Relaxed structures from a DFT study of the perfect screw dislocation in C (Fd-3m)

They can include metastable forms and reference structures, such as a clean host or a free molecule. Learned potentials proposed many of the starting structures, and made any amorphous part.

A clean dipole's atoms and cell (C576), relaxed in r2SCAN:
576
Lattice="13.3362 -12.3728 1.2585 13.0319 12.3728 -1.2583 0 0 10.0687" pbc="T T T"
C 18.961 6.442 -0.609
C 17.494 5.948 -0.478
C 8.726 4.353 -0.411
C 8.725 5.894 -0.43
C 10.186 6.415 -0.351
C 11.662 3.856 -0.274
C 16.032 3.895 -0.338
C 13.115 4.385 -0.279
C 13.108 5.928 -0.304
C 14.565 6.456 -0.329
C 10.183 7.957 -0.324
C 14.559 7.999 -0.305
C 11.637 8.485 -0.27
C 16.016 8.526 -0.35
C 14.591 1.822 -0.176
C 11.681 2.312 -0.194
C 11.624 10.03 -0.193
C 13.067 10.563 -0.158
C 10.307 0.228 -0.02
C 25.634 0.25 0.008
C 13.034 12.112 -0.031
C 8.908 -0.302 0.054
C 3.634 0.301 0.06
C 18.86 0.344 0.102
C 16.149 -2.307 0.244
C 8.881 -1.862 0.229
C 3.591 1.838 0.229
C 22.669 2.288 0.24
C 17.593 -1.773 0.293
C 21.222 1.747 0.28
C 7.429 -2.429 0.4
C 5.044 2.331 0.393
C 7.416 -3.928 0.471
C 5.049 3.883 0.465
C 19.12 -4.387 0.584
C 19.698 4.385 0.584
C 6.521 5.917 0.649
C 19.706 5.921 0.586
C 5.937 -4.395 0.651
C 6.515 4.376 0.651
C 20.586 -3.893 0.77
C 20.591 -2.341 0.842
C 18.206 2.418 0.836
C 18.219 3.917 0.765
C 7.989 6.412 0.78
C 16.759 6.464 0.829
C 16.758 8.008 0.848
C 8.042 1.763 0.943
C 9.469 3.84 0.908
C 15.301 4.404 0.935
C 10.919 5.908 0.929
C 15.298 5.946 0.908
C 9.451 8.466 0.921
C 2.966 -2.298 0.996
C 4.413 -1.757 0.956
C 22.044 -1.848 1.007
C 16.755 1.852 1.007
C 9.486 2.297 0.991
C 13.848 3.876 0.989
C 10.926 4.365 0.953
C 12.375 6.435 0.954
C 12.368 7.977 0.979
C 13.821 8.507 0.985
C 6.775 -0.354 1.133
C 12.418 1.799 1.103
C 13.861 2.332 1.067
C 13.802 10.051 1.065
C 22.002 -0.311 1.175
C 8.142 0.218 1.228
C 23.453 0.229 1.25
C 12.453 0.251 1.235
C 16.727 0.292 1.181
C 11.019 -0.284 1.281
C 4.353 -0.201 1.311
C 15.329 -0.238 1.255
C 1.431 0.273 1.272
C 12.568 -10.573 1.393
C 14.011 -10.04 1.428
C 13.954 -2.322 1.43
C 11.044 -1.832 1.412
C 15.395 -1.788 1.427
C 23.416 1.776 1.427
C 13.999 -8.495 1.505
C 11.077 -8.009 1.541
C 12.527 -5.938 1.54
C 12.52 -4.396 1.515
C 13.973 -3.866 1.509
C 9.6 -2.365 1.49
C 2.851 2.354 1.486
C 9.619 -8.536 1.585
C 15.452 -7.967 1.559
C 11.071 -6.466 1.565
C 15.45 -6.426 1.587
C 16.909 -4.363 1.646
C 9.604 -3.906 1.573
C 8.142 -5.959 1.714
C 16.91 -5.904 1.665
C 8.145 -4.426 1.69
C 18.391 -2.312 1.729
C 6.687 -1.837 1.662
C 5.775 1.876 1.745
C 20.442 2.311 1.716
C 18.377 -3.856 1.76
C 5.711 0.393 1.838
C 20.451 3.85 1.756
C 18.895 0.393 1.914
C 18.962 6.445 1.91
C 5.193 -3.857 1.992
C 5.207 -2.312 2.024
C 18.959 1.875 2.008
C 7.258 2.312 2.036
C 7.266 3.852 1.997
C 17.494 5.949 2.047
C 21.329 -4.427 2.062
C 19.871 -1.837 2.091
C 8.728 4.358 2.108
C 17.491 4.412 2.071
C 8.726 5.9 2.089
C 11.661 3.855 2.243
C 16.032 3.895 2.184
C 13.114 4.384 2.238
C 13.108 5.927 2.212
C 10.186 6.418 2.166
C 14.564 6.455 2.188
C 10.182 7.959 2.194
C 14.558 7.997 2.211
C 11.636 8.486 2.247
C 16.014 8.522 2.166
C 22.784 -2.365 2.262
C 2.211 -1.788 2.325
C 24.228 -1.833 2.341
C 10.232 1.776 2.325
C 14.592 1.822 2.346
C 11.678 2.309 2.323
C 16.035 2.354 2.266
C 11.622 10.031 2.325
C 17.537 -0.201 2.441
C 13.066 10.563 2.361
C 13.186 -0.26 2.525
C 24.203 -0.284 2.471
C 2.145 -0.238 2.497
C 10.268 0.229 2.503
C 21.326 0.218 2.525
C 14.615 0.273 2.48
C 25.637 0.251 2.518
C 13.03 12.112 2.493
C 19.959 -0.354 2.62
C 8.818 -0.311 2.578
C 3.543 0.292 2.571
C 14.744 -10.551 2.665
C 11.83 -10.063 2.688
C 11.776 -2.343 2.687
C 8.86 -1.848 2.746
C 13.219 -1.81 2.652
C 3.571 1.852 2.746
C 11.813 -8.518 2.768
C 16.184 -8.478 2.827
C 13.266 -7.988 2.773
C 13.26 -6.445 2.799
C 10.338 -5.956 2.845
C 14.717 -5.917 2.824
C 10.336 -4.416 2.818
C 14.71 -4.374 2.8
C 11.789 -3.887 2.764
C 16.168 -3.847 2.844
C 16.15 -2.298 2.757
C 17.597 -1.757 2.797
C 21.226 1.763 2.81
C 22.67 2.297 2.762
C 8.881 -8.017 2.903
C 17.643 -7.961 2.94
C 8.879 -6.477 2.923
C 7.407 -2.341 2.911
C 5.022 2.419 2.917
C 17.646 -6.426 2.965
C 7.402 -3.893 2.983
C 5.035 3.917 2.988
C 19.113 -5.931 3.101
C 19.121 -4.395 3.1
C 19.7 4.376 3.101
C 19.705 5.917 3.102
C 5.936 -4.387 3.169
C 6.514 4.385 3.169
C 6.522 5.921 3.168
C 20.6 -3.928 3.281
C 18.233 3.883 3.287
C 7.989 6.416 3.305
C 16.756 6.467 3.347
C 20.613 -2.429 3.353
C 18.228 2.331 3.359
C 9.467 3.836 3.426
C 10.919 5.907 3.446
C 15.297 5.946 3.425
C 16.755 8.006 3.366
C 9.452 8.468 3.443
C 2.965 -2.307 3.508
C 22.065 -1.862 3.524
C 4.409 -1.773 3.46
C 8.038 1.747 3.473
C 16.775 1.838 3.524
C 9.485 2.288 3.512
C 13.846 3.877 3.506
C 10.925 4.363 3.47
C 15.299 4.405 3.452
C 12.375 6.435 3.471
C 12.369 7.978 3.496
C 13.823 8.508 3.502
C 12.416 1.799 3.618
C 13.859 2.332 3.583
C 13.805 10.053 3.582
C 22.092 -0.302 3.698
C 4.31 -0.228 3.745
C 5.676 0.344 3.65
C 12.45 0.25 3.744
C 16.818 0.301 3.692
C 11.02 -0.283 3.789
C 15.367 -0.239 3.767
C 8.099 0.191 3.828
C 23.491 0.228 3.773
C 1.433 0.274 3.798
C 12.57 -10.574 3.908
C 14.013 -10.041 3.944
C 13.957 -2.32 3.947
C 11.043 -1.832 3.924
C 15.404 -1.786 3.944
C 23.425 1.778 3.944
C 14 -8.497 4.022
C 12.521 -4.395 4.032
C 13.975 -3.865 4.027
C 9.6 -2.364 4.003
C 2.852 2.355 4.008
C 9.621 -8.533 4.104
C 11.078 -8.007 4.059
C 15.453 -7.969 4.076
C 11.071 -6.465 4.082
C 15.45 -6.428 4.103
C 12.528 -5.937 4.057
C 9.603 -3.906 4.086
C 8.141 -5.959 4.223
C 16.91 -5.91 4.181
C 8.144 -4.423 4.199
C 16.907 -4.368 4.162
C 18.377 -2.322 4.233
C 5.764 1.827 4.179
C 20.429 2.302 4.246
C 18.369 -3.862 4.273
C 6.677 -1.886 4.262
C 20.442 3.847 4.277
C 6.741 -0.403 4.355
C 19.925 -0.403 4.432
C 18.961 6.442 4.425
C 5.185 -3.861 4.514
C 19.861 -1.886 4.525
C 7.245 2.302 4.541
C 7.258 3.846 4.51
C 21.329 -4.422 4.588
C 5.193 -2.321 4.553
C 18.948 1.827 4.608
C 8.726 4.353 4.624
C 17.49 4.416 4.58
C 8.725 5.894 4.605
C 17.494 5.948 4.556
C 16.032 3.895 4.697
C 13.108 5.928 4.73
C 10.186 6.415 4.683
C 14.565 6.456 4.705
C 10.183 7.957 4.711
C 14.559 7.999 4.729
C 16.016 8.526 4.685
C 22.784 -2.364 4.784
C 2.22 -1.786 4.843
C 10.24 1.778 4.843
C 11.681 2.312 4.84
C 16.036 2.355 4.779
C 11.662 3.856 4.761
C 13.115 4.385 4.755
C 11.637 8.485 4.764
C 11.624 10.03 4.842
C 24.228 -1.832 4.863
C 14.591 1.822 4.858
C 13.067 10.563 4.877
C 13.182 -0.261 5.035
C 24.205 -0.283 4.998
C 2.183 -0.24 5.02
C 17.494 -0.228 5.042
C 10.306 0.228 5.014
C 21.283 0.191 4.958
C 25.634 0.25 5.043
C 14.617 0.273 4.989
C 13.034 12.112 5.003
C 8.908 -0.302 5.089
C 3.634 0.301 5.095
C 18.86 0.344 5.137
C 14.744 -10.551 5.187
C 11.833 -10.061 5.205
C 11.774 -2.342 5.203
C 13.218 -1.809 5.167
C 11.815 -8.517 5.285
C 16.184 -8.477 5.349
C 13.267 -7.988 5.29
C 13.26 -6.445 5.316
C 14.716 -5.918 5.341
C 10.334 -4.414 5.335
C 14.71 -4.376 5.317
C 11.788 -3.887 5.281
C 16.149 -2.307 5.278
C 8.881 -1.862 5.263
C 17.593 -1.773 5.327
C 21.222 1.747 5.314
C 3.591 1.838 5.263
C 22.669 2.288 5.274
C 8.877 -8.018 5.422
C 8.876 -6.474 5.44
C 10.337 -5.956 5.362
C 16.166 -3.851 5.362
C 7.429 -2.429 5.434
C 5.044 2.331 5.428
C 17.643 -7.956 5.466
C 17.646 -6.422 5.49
C 7.416 -3.928 5.505
C 5.049 3.883 5.5
C 19.115 -5.927 5.62
C 19.12 -4.387 5.619
C 19.698 4.385 5.618
C 19.706 5.921 5.62
C 5.937 -4.395 5.686
C 6.515 4.376 5.686
C 6.521 5.917 5.684
C 20.586 -3.893 5.804
C 18.219 3.917 5.799
C 7.989 6.412 5.815
C 20.591 -2.341 5.876
C 18.206 2.418 5.87
C 9.469 3.84 5.942
C 15.298 5.946 5.942
C 16.759 6.464 5.864
C 16.758 8.008 5.883
C 2.966 -2.298 6.03
C 4.413 -1.757 5.99
C 22.044 -1.848 6.041
C 8.042 1.763 5.977
C 16.755 1.852 6.041
C 9.486 2.297 6.026
C 13.848 3.876 6.023
C 10.926 4.365 5.987
C 15.301 4.404 5.969
C 10.919 5.908 5.964
C 12.375 6.435 5.988
C 12.368 7.977 6.014
C 9.451 8.466 5.955
C 13.821 8.507 6.019
C 12.418 1.799 6.137
C 13.861 2.332 6.101
C 13.802 10.051 6.099
C 6.775 -0.354 6.168
C 22.002 -0.311 6.209
C 16.727 0.292 6.215
C 11.019 -0.284 6.316
C 4.353 -0.201 6.346
C 15.329 -0.238 6.29
C 8.141 0.218 6.262
C 23.453 0.229 6.284
C 1.431 0.273 6.306
C 12.453 0.251 6.269
C 12.568 -10.573 6.427
C 11.044 -1.832 6.446
C 14.011 -10.04 6.462
C 13.999 -8.495 6.54
C 12.52 -4.396 6.549
C 13.973 -3.866 6.544
C 9.6 -2.365 6.525
C 13.954 -2.322 6.464
C 15.395 -1.788 6.461
C 23.416 1.776 6.461
C 2.851 2.354 6.52
C 9.619 -8.536 6.619
C 11.077 -8.009 6.575
C 15.452 -7.967 6.594
C 11.071 -6.466 6.599
C 15.45 -6.426 6.621
C 12.527 -5.938 6.574
C 9.604 -3.906 6.608
C 8.142 -5.958 6.748
C 16.91 -5.904 6.7
C 8.145 -4.426 6.724
C 16.909 -4.363 6.68
C 6.687 -1.837 6.696
C 18.377 -3.856 6.794
C 18.391 -2.312 6.763
C 5.775 1.876 6.779
C 20.442 2.311 6.751
C 20.451 3.85 6.79
C 5.711 0.393 6.873
C 18.895 0.393 6.949
C 18.962 6.445 6.944
C 5.193 -3.857 7.027
C 18.959 1.875 7.042
C 7.266 3.852 7.031
C 21.329 -4.427 7.097
C 5.207 -2.312 7.058
C 19.871 -1.837 7.125
C 7.258 2.312 7.071
C 8.728 4.358 7.142
C 17.491 4.412 7.106
C 8.726 5.9 7.123
C 17.494 5.949 7.081
C 16.032 3.895 7.219
C 13.108 5.927 7.247
C 10.186 6.418 7.201
C 14.564 6.455 7.222
C 10.182 7.959 7.228
C 14.558 7.997 7.246
C 16.014 8.522 7.2
C 22.784 -2.365 7.296
C 16.035 2.354 7.301
C 11.661 3.855 7.277
C 13.114 4.384 7.272
C 11.636 8.486 7.282
C 2.211 -1.788 7.36
C 24.228 -1.833 7.375
C 10.232 1.776 7.36
C 14.592 1.822 7.38
C 11.678 2.309 7.357
C 11.622 10.031 7.36
C 13.066 10.563 7.396
C 24.203 -0.284 7.506
C 2.145 -0.238 7.532
C 17.537 -0.201 7.476
C 10.268 0.229 7.537
C 14.615 0.273 7.515
C 13.03 12.112 7.528
C 8.818 -0.311 7.612
C 13.186 -0.26 7.56
C 21.326 0.218 7.559
C 3.543 0.292 7.606
C 25.637 0.251 7.552
C 14.744 -10.551 7.699
C 11.83 -10.063 7.723
C 11.776 -2.343 7.721
C 13.219 -1.81 7.686
C 19.959 -0.354 7.654
C 11.813 -8.518 7.802
C 13.266 -7.988 7.808
C 13.26 -6.445 7.833
C 14.71 -4.374 7.834
C 11.789 -3.887 7.798
C 16.15 -2.298 7.792
C 8.86 -1.848 7.78
C 17.597 -1.757 7.831
C 21.226 1.763 7.844
C 3.571 1.852 7.78
C 22.67 2.297 7.796
C 16.184 -8.478 7.861
C 8.881 -8.017 7.938
C 10.338 -5.956 7.879
C 14.717 -5.917 7.858
C 10.336 -4.416 7.852
C 16.168 -3.847 7.879
C 7.407 -2.341 7.945
C 17.643 -7.961 7.974
C 8.879 -6.477 7.958
C 17.646 -6.426 7.999
C 7.402 -3.893 8.017
C 5.022 2.419 7.951
C 5.035 3.917 8.023
C 19.113 -5.931 8.136
C 19.121 -4.395 8.135
C 19.7 4.376 8.135
C 19.705 5.917 8.136
C 5.936 -4.387 8.203
C 6.514 4.385 8.204
C 6.522 5.921 8.203
C 20.6 -3.928 8.316
C 18.233 3.883 8.321
C 7.989 6.416 8.34
C 20.613 -2.429 8.387
C 18.228 2.331 8.393
C 16.756 6.467 8.381
C 16.755 8.006 8.401
C 2.965 -2.307 8.542
C 4.409 -1.773 8.494
C 8.038 1.747 8.507
C 9.485 2.288 8.547
C 9.467 3.836 8.46
C 13.846 3.877 8.54
C 10.925 4.363 8.505
C 15.299 4.405 8.486
C 10.919 5.907 8.481
C 15.297 5.946 8.459
C 12.375 6.435 8.505
C 12.369 7.978 8.531
C 9.452 8.468 8.477
C 13.823 8.508 8.536
C 22.065 -1.862 8.558
C 16.775 1.838 8.558
C 13.859 2.332 8.618
C 13.805 10.053 8.616
C 22.092 -0.302 8.733
C 5.676 0.344 8.684
C 16.818 0.301 8.727
C 12.416 1.799 8.653
C 11.02 -0.283 8.824
C 4.31 -0.228 8.779
C 15.367 -0.239 8.801
C 23.491 0.228 8.807
C 1.433 0.274 8.833
C 12.45 0.25 8.779
C 12.57 -10.574 8.943
C 8.099 0.191 8.863
C 14.013 -10.041 8.979
C 9.6 -2.364 9.038
C 13.957 -2.32 8.981
C 11.043 -1.832 8.958
C 15.404 -1.786 8.979
C 23.425 1.778 8.979
C 2.852 2.355 9.042
C 9.621 -8.533 9.138
C 14 -8.497 9.057
C 11.078 -8.007 9.093
C 15.453 -7.969 9.11
C 11.071 -6.465 9.117
C 15.45 -6.428 9.138
C 12.528 -5.937 9.092
C 12.521 -4.395 9.066
C 9.603 -3.906 9.12
C 13.975 -3.865 9.061
C 16.91 -5.91 9.216
C 8.144 -4.423 9.233
C 16.907 -4.368 9.196
C 5.764 1.827 9.213
C 8.141 -5.959 9.258
C 18.369 -3.862 9.307
C 18.377 -2.322 9.268
C 6.677 -1.886 9.296
C 20.429 2.302 9.28
C 20.442 3.847 9.312
C 6.741 -0.403 9.39
C 5.185 -3.861 9.548
C 19.925 -0.403 9.466
C 7.258 3.846 9.544
C 21.329 -4.422 9.623
C 5.193 -2.321 9.588
C 19.861 -1.886 9.559
C 18.948 1.827 9.642
C 7.245 2.302 9.575
C 17.49 4.416 9.614
C 22.784 -2.364 9.818
C 16.036 2.355 9.814
C 2.22 -1.786 9.877
C 24.228 -1.832 9.898
C 10.241 1.778 9.877
C 24.205 -0.283 10.032
C 21.283 0.191 9.993
C 14.617 0.273 10.023
C 13.182 -0.261 10.07
C 2.183 -0.24 10.054
C 17.494 -0.228 10.076
C 14.744 -10.551 10.222
C 11.834 -10.061 10.24
C 11.774 -2.342 10.238
C 13.218 -1.809 10.202
C 11.815 -8.517 10.319
C 13.267 -7.988 10.325
C 11.788 -3.887 10.315
C 16.184 -8.477 10.383
C 13.26 -6.445 10.35
C 10.337 -5.956 10.397
C 14.716 -5.918 10.375
C 10.334 -4.414 10.369
C 14.71 -4.376 10.351
C 16.166 -3.851 10.396
C 8.877 -8.018 10.456
C 17.643 -7.956 10.5
C 8.876 -6.474 10.475
C 17.646 -6.422 10.524
C 19.115 -5.927 10.655
